Relaxed structures from a DFT study of the aqueous cleavage of the Si-O bond of Si(OSiH3)2(OH)-OH (a cluster model of SiO2) by HF with H3O⁺; 3 further explicit waters, its parts already together

They can include metastable forms and fragments. Learned potentials proposed many of the starting structures.

The reactants' complex (1 F, 18 H, 8 O and 3 Si atoms, charge +1, singlet), relaxed in B3LYP-D4 in a continuum of water:
30
pbc="F F F"
O 0.497 1.169 -1.714
Si 0.553 1.172 -0.072
O 0.955 2.626 0.504
Si 0.543 3.975 1.362
O -0.917 0.749 0.42
Si -2.543 0.637 0.617
O 1.658 0.106 0.488
F -1.185 -2.449 1.178
O -1.115 -0.775 -2.801
O -0.337 -2.605 -1.26
O 0.524 -1.405 2.476
O 2.216 -2.056 -1.05
H 1.275 1.426 -2.233
H 1.593 4.225 2.375
H -0.765 3.759 2.025
H 0.456 5.124 0.432
H -2.825 0.193 2
H -3.094 -0.333 -0.356
H -3.155 1.968 0.387
H 1.039 -0.839 1.848
H -2.048 -0.529 -2.698
H 1.921 -0.657 -0.089
H -0.722 -1.848 -1.876
H -0.595 0.01 -2.508
H -0.714 -2.516 -0.335
H 0.66 -2.451 -1.191
H -0.433 -2.007 1.763
H 1.152 -2.057 2.83
H 2.644 -1.875 -1.903
H 2.762 -2.736 -0.621

The products' complex (1 F, 18 H, 8 O and 3 Si atoms, charge +1, singlet), relaxed in B3LYP-D4 in a continuum of water:
30
pbc="F F F"
O -1.219 -1.309 0.323
Si -1.35 0.175 -0.307
O -2.811 0.805 -0.08
Si -3.772 2.095 0.308
O -0.188 1.149 0.206
Si 0.754 2.498 0.33
O 2.29 -1.514 -1.077
F -1.179 -0.025 -1.899
O 0.305 -3.136 -1.093
O 1.64 0.552 -2.495
O 2.547 -0.932 1.396
O 0.124 -1.544 2.602
H -0.373 -2.58 -0.646
H -4.687 2.353 -0.826
H -4.545 1.753 1.522
H -2.918 3.279 0.559
H 0.298 3.28 1.502
H 2.156 2.069 0.526
H 0.627 3.311 -0.901
H 2.042 -0.695 -1.631
H -0.772 -1.418 1.211
H -0.052 -3.328 -1.974
H 2.387 -1.237 -0.087
H 1.51 -2.181 -1.133
H 2.092 0.566 -3.354
H 0.693 0.486 -2.706
H 2.749 0.006 1.543
H 1.701 -1.101 1.874
H 0.122 -2.43 2.999
H -0.169 -0.946 3.309

An intermediate (1 F, 18 H, 8 O and 3 Si atoms, charge +1, singlet), relaxed in B3LYP-D4 in a continuum of water:
30
pbc="F F F"
O 0.214 -1.202 -1.441
Si -1.343 -1.042 -0.829
O -1.95 0.471 -0.572
Si -2.742 1.654 -1.404
O -0.514 -0.82 0.848
Si -0.815 0.444 1.937
O -2.101 -2.367 -0.192
F -2.044 -1.207 -2.363
O 2.174 0.312 -0.787
O 3.067 -0.396 1.563
O 1.217 2.689 -0.912
O 1.242 -2.474 1.593
H 0.256 -1.398 -2.39
H -4.097 1.201 -1.799
H -1.973 2.038 -2.612
H -2.853 2.818 -0.494
H -2.25 0.486 2.276
H -0.013 0.076 3.125
H -0.343 1.732 1.397
H -2.672 -2.838 -0.817
H 0.174 -1.548 1.136
H 2.515 0.092 0.14
H 1.408 -0.325 -1.018
H 1.794 1.266 -0.803
H 2.859 0.209 2.295
H 4.032 -0.509 1.587
H 0.758 2.818 -1.758
H 0.537 2.834 -0.233
H 2.026 -1.877 1.616
H 1.437 -3.137 0.913

An intermediate (1 F, 18 H, 8 O and 3 Si atoms, charge +1, singlet), relaxed in B3LYP-D4 in a continuum of water:
30
pbc="F F F"
O 0.167 2.203 1.173
Si 0.735 0.667 0.972
O -1.023 0.118 0.826
Si -1.714 -1.22 1.612
O 0.872 -0.413 2.205
Si 2.046 -1.03 3.19
O 0.949 0.064 -0.617
F 2.357 1.118 1.003
O 3.111 0.111 -1.957
O -2.434 0.424 -3.05
O -0.659 -1.303 -1.917
O -2.562 1.49 -0.55
H 0.854 2.883 1.237
H -0.935 -2.434 1.307
H -3.066 -1.309 1.019
H -1.808 -0.973 3.063
H 3.118 -1.66 2.384
H 2.623 0.041 4.038
H 1.395 -2.049 4.043
H -0.187 -1.798 -2.605
H 3.886 -0.169 -1.442
H 0.242 -0.513 -1.168
H -2.091 0.983 -3.767
H 3.33 1.003 -2.273
H -3.266 0.054 -3.388
H -1.67 0.72 0.224
H 1.85 0.115 -1.112
H -1.302 -0.719 -2.394
H -2.541 1.181 -1.491
H -2.276 2.418 -0.564

An intermediate (1 F, 18 H, 8 O and 3 Si atoms, charge +1, singlet), relaxed in B3LYP-D4 in a continuum of water:
30
pbc="F F F"
O 0.374 1.064 0.982
Si -1.024 0.17 0.714
O -2.09 0.688 -0.427
Si -3.464 1.602 -0.446
O -1.154 -1.318 1.404
Si -1.735 -1.94 2.816
O -0.112 -0.685 -0.695
F -1.837 0.959 1.989
O 2.051 -2.161 0.013
O 2.781 0.336 0.453
O 0.61 0.89 -2.715
O 3.178 1.34 -1.833
H 0.311 1.7 1.712
H -3.926 1.654 -1.853
H -3.19 2.979 0.031
H -4.518 0.986 0.395
H -1.474 -3.398 2.786
H -3.194 -1.704 2.936
H -1.04 -1.341 3.981
H 0.642 -1.287 -0.463
H 2.306 1.197 -2.275
H 2.502 -2.686 -0.669
H 0.08 1.705 -2.711
H 1.949 -2.751 0.777
H 2.666 -0.654 0.327
H 1.843 0.67 0.689
H 0.163 -0.114 -1.469
H 0.467 0.5 -3.593
H 3.829 0.862 -2.372
H 3.003 0.735 -0.485
